Relaxed surfaces of O3Ba2Tl2 (R-3m)

Miller indices refer to the conventional cell with roughly a = 3.8 Å, c = 36.5 Å. A slab's termination, or an adsorbate's site, needn't be the most stable one. Unless it was free, the lattice is the bulk crystal's, which may come from another functional.

A (0001) slab (2 Ba, 3 O and 2 Tl atoms), relaxed in r2SCAN+rVV10:
7
Lattice="3.8036 0 0 -1.9018 3.294 0 0 0 25.0379" pbc="T T F"
Tl 0 0 7.885
O 0 2.196 9.346
Ba 1.902 1.098 10.89
O 0 0 12.519
Ba 0 2.196 14.148
O 1.902 1.098 15.692
Tl 0 0 17.153

A (01-12) slab (8 Ba, 12 O and 8 Tl atoms), relaxed in r2SCAN+rVV10:
28
Lattice="3.8036 0 0 0 12.4336 0 0 0 33.6425" pbc="T T F"
Tl 0 6.911 8.279
O 1.902 8.029 9.395
Ba 0 9.589 10.558
Tl 1.902 6.357 11.289
O 1.902 10.738 12.013
O 0 7.713 12.301
Ba 0 12.237 13.284
Ba 1.902 8.838 13.821
Tl 0 5.54 14.441
O 1.902 0.877 14.81
O 0 10.314 15.108
O 1.902 6.744 15.659
Tl 0 2.192 15.952
Ba 1.902 11.529 16.598
Ba 0 8.102 17.045
Tl 1.902 5.006 17.691
O 0 0.454 17.983
O 1.902 9.317 18.535
O 0 6.32 18.833
Tl 1.902 1.658 19.202
Ba 0 10.793 19.822
Ba 1.902 7.394 20.358
O 1.902 11.919 21.342
O 0 8.893 21.63
Tl 0 0.84 22.353
Ba 1.902 10.042 23.085
O 0 11.603 24.247
Tl 1.902 0.287 25.363

A (10-14) slab (8 Ba, 12 O and 8 Tl atoms), relaxed in r2SCAN+rVV10:
28
Lattice="3.8036 0 0 0 13.0024 0 0 0 28.1815" pbc="T T F"
Tl 0 4.304 8.174
O 1.902 5.822 8.745
Ba 0 7.78 8.906
O 1.902 9.566 9.518
Ba 0 11.501 9.834
O 1.902 0.265 10.553
Tl 0 1.972 10.87
Tl 1.902 5.418 11.144
O 0 7.168 11.359
Ba 1.902 8.891 12.056
O 0 10.846 12.365
Ba 1.902 12.663 13.008
O 0 1.539 13.42
Tl 1.902 3.212 13.95
Tl 0 6.453 14.231
O 1.902 8.126 14.761
Ba 0 10.004 15.174
O 1.902 11.821 15.816
Ba 0 0.774 16.126
O 1.902 2.496 16.822
Tl 0 4.247 17.037
Tl 1.902 7.692 17.311
O 0 9.399 17.628
Ba 1.902 11.166 18.348
O 0 0.098 18.664
Ba 1.902 1.885 19.276
O 0 3.842 19.437
Tl 1.902 5.361 20.008

A (10-17) slab (8 Ba, 12 O and 8 Tl atoms), relaxed in r2SCAN+rVV10:
28
Lattice="3.8036 0 0 -1.9018 14.4515 0 0 0 24.8343" pbc="T T F"
Ba 0 2.009 8.146
Ba 0 5.844 8.216
Tl 1.902 12.924 8.16
O 1.902 0.104 8.336
O 1.902 3.876 8.336
Tl 0 9.446 8.486
O 1.902 7.689 8.558
Tl 1.902 0.176 10.816
O 0 1.949 10.75
O 0 5.774 10.84
Ba 1.902 3.802 10.946
Ba 1.902 7.663 11.076
O 0 9.615 11.161
Tl 1.902 11.316 11.303
Tl 0 1.821 13.531
O 1.902 3.522 13.673
Ba 0 5.473 13.758
Ba 0 9.335 13.888
O 1.902 7.363 13.994
Tl 0 12.96 14.018
O 1.902 11.187 14.084
Tl 1.902 3.691 16.348
O 0 5.447 16.276
O 0 9.26 16.498
O 0 13.033 16.498
Ba 1.902 7.292 16.618
Tl 0 0.212 16.674
Ba 1.902 11.127 16.688

A (10-11) slab (8 Ba, 12 O and 8 Tl atoms), relaxed in r2SCAN+rVV10:
28
Lattice="3.8036 0 0 -1.9018 12.2873 0 0 0 31.3785" pbc="T T F"
Tl 0 7.618 8.25
O 1.902 9.016 8.982
Ba 0 10.812 9.71
O 0 0.033 10.783
Tl 1.902 7.886 11.275
Ba 1.902 1.819 11.624
O 0 9.451 11.912
O 0 3.259 12.798
Ba 1.902 10.986 13.048
Tl 1.902 4.838 13.559
O 1.902 0.456 13.893
Tl 0 8.02 14.515
Ba 0 2.024 15.01
O 1.902 9.509 15.345
O 1.902 3.661 16.033
Ba 0 11.146 16.368
Tl 0 5.15 16.864
O 0 0.427 17.486
Tl 1.902 8.332 17.82
Ba 1.902 2.185 18.33
O 0 9.911 18.581
O 0 3.72 19.467
Ba 1.902 11.351 19.754
Tl 1.902 5.284 20.104
O 1.902 0.85 20.595
Ba 0 2.359 21.668
O 1.902 4.154 22.397
Tl 0 5.552 23.128

A (2 0 -2 11) slab (16 Ba, 24 O and 16 Tl atoms), relaxed in r2SCAN+rVV10:
56
Lattice="3.8036 0 0 -1.9018 27.2941 0 0 0 27.9587" pbc="T T F"
Tl 1.902 1.6 8.119
Ba 1.902 5.132 8.514
O 0 3.159 8.56
O 0 6.957 8.954
Ba 1.902 8.918 9.064
O 0 10.722 9.592
Tl 1.902 12.477 9.699
Tl 0 16.039 9.696
O 1.902 17.658 9.982
Ba 0 19.574 9.956
O 1.902 21.43 10.316
Ba 0 23.398 10.393
O 1.902 25.226 10.913
Tl 0 3.021 10.975
O 1.902 4.786 11.007
Tl 0 26.955 11.04
Ba 0 6.559 11.543
O 1.902 8.546 11.665
Ba 0 10.418 12.088
O 1.902 12.354 12.359
Tl 1.902 17.491 12.462
O 0 19.256 12.542
Tl 0 14.048 12.653
Ba 1.902 21.087 12.91
O 0 23.05 12.986
Ba 1.902 24.916 13.427
O 0 26.828 13.622
Tl 0 1.238 13.99
Tl 1.902 4.393 13.969
O 0 6.096 14.337
Ba 1.902 8.008 14.532
O 0 9.874 14.973
Ba 1.902 11.837 15.049
Tl 0 18.877 15.305
O 0 13.668 15.417
Tl 1.902 15.433 15.496
O 1.902 20.57 15.6
Ba 0 22.506 15.871
O 1.902 24.378 16.294
Ba 0 26.366 16.416
Tl 0 5.97 16.919
O 0 0.844 16.952
Tl 1.902 2.609 16.984
O 1.902 7.698 17.046
Ba 0 9.526 17.565
O 1.902 11.495 17.643
Ba 0 13.35 18.003
O 1.902 15.267 17.977
Tl 0 16.886 18.263
Tl 1.902 20.447 18.259
O 0 22.202 18.366
Ba 1.902 24.006 18.894
O 0 25.967 19.005
Ba 0 0.498 19.445
O 1.902 2.471 19.398
Tl 0 4.031 19.84

A (1 0 -1 10) slab (10 Ba, 15 O and 10 Tl atoms), relaxed in r2SCAN+rVV10:
35
Lattice="3.8036 0 0 0 16.4418 0 0 0 26.8728" pbc="T T F"
Tl 0 3.248 7.839
O 1.902 1.53 8.168
Ba 0 16.1 8.188
O 1.902 14.181 8.631
Ba 0 12.309 8.768
O 1.902 10.471 9.27
Tl 0 8.829 9.369
Tl 1.902 5.581 10.29
O 0 3.847 10.551
Ba 1.902 1.936 10.697
O 0 16.427 10.829
Ba 1.902 14.543 11.224
O 0 12.663 11.379
Tl 1.902 10.933 11.71
Tl 0 7.789 12.786
O 1.902 6.04 12.925
Ba 0 4.138 13.163
O 1.902 2.2 13.436
Ba 0 0.262 13.71
O 1.902 14.801 13.947
Tl 0 13.053 14.086
Tl 1.902 9.909 15.163
O 0 8.179 15.494
Ba 1.902 6.298 15.649
O 0 4.414 16.044
Ba 1.902 2.464 16.175
O 0 0.553 16.322
Tl 1.902 15.26 16.582
Tl 0 12.012 17.504
O 1.902 10.37 17.602
Ba 0 8.532 18.105
O 1.902 6.66 18.241
O 1.902 2.869 18.705
Ba 0 4.741 18.684
Tl 0 1.151 19.034

A (2 1 -3 13) slab (20 Ba, 30 O and 20 Tl atoms), relaxed in r2SCAN+rVV10 with the first 24 atoms held:
70
Lattice="10.0633 0 0 -2.1564 13.3746 0 0 0 27.5009" pbc="T T F"
Ba 5.032 2.663 11.764
O 2.875 1.004 12.042
Ba -1.438 12.72 12.319
Tl 5.75 6.235 12.457
O 6.469 11.141 12.562
O 3.594 4.744 12.661
Tl 4.313 9.65 12.766
Ba 1.438 3.165 12.903
O 9.344 1.507 13.181
Ba 5.032 13.222 13.459
Tl 2.156 6.738 13.596
O 2.875 11.644 13.701
O 0 5.246 13.8
Tl 0.719 10.152 13.905
Ba 7.907 3.668 14.042
O 5.75 2.009 14.32
Ba 3.594 0.35 14.598
Tl 8.626 7.24 14.735
O -0.719 12.146 14.84
O 6.469 5.749 14.939
Tl 7.188 10.655 15.044
Ba 4.313 4.17 15.182
O 2.156 2.511 15.459
Ba 0 0.852 15.737
Tl -0.493 4.368 8.125
Ba 5.601 1.325 8.27
O 7.684 3.046 8.441
O 1.341 13.083 8.788
Ba -0.68 11.239 8.886
Tl 6.278 4.79 9.185
O 4.287 3.146 9.341
Tl 5.377 8.326 9.324
Ba 2.066 1.603 9.418
O 7.24 9.77 9.444
O -2.032 13.133 9.817
Tl 2.85 5.149 10.104
Ba 5.772 11.694 10.067
O 0.621 3.73 10.362
O 3.704 10.078 10.471
O 6.43 0.57 10.566
Ba 8.617 2.061 10.591
Tl 1.74 8.736 10.593
Ba 2.204 12.273 11.051
O 0.113 10.643 11.305
Tl -0.764 5.721 11.389
Tl 8.015 9.151 11.638
O 7.207 4.219 11.665
O 5.731 12.671 15.836
Tl 4.923 7.739 15.863
Tl 3.639 11.169 16.112
O 2.763 6.248 16.196
Ba 0.671 4.617 16.45
Ba 6.478 1.455 16.91
O 8.665 2.946 16.935
Tl 1.135 8.155 16.908
O -0.828 6.812 17.03
O 2.255 13.16 17.139
Ba 7.167 5.196 17.434
Tl 0.025 11.741 17.397
O 4.907 3.757 17.684
Ba 2.966 1.912 18.083
O 5.698 7.12 18.057
O 0.745 0.37 18.16
Tl 7.561 8.564 18.177
Tl 6.66 12.1 18.316
Ba 3.555 5.651 18.615
O 1.534 3.807 18.713
O 7.411 0.469 19.06
Ba 9.493 2.19 19.231
Tl 3.368 12.522 19.376
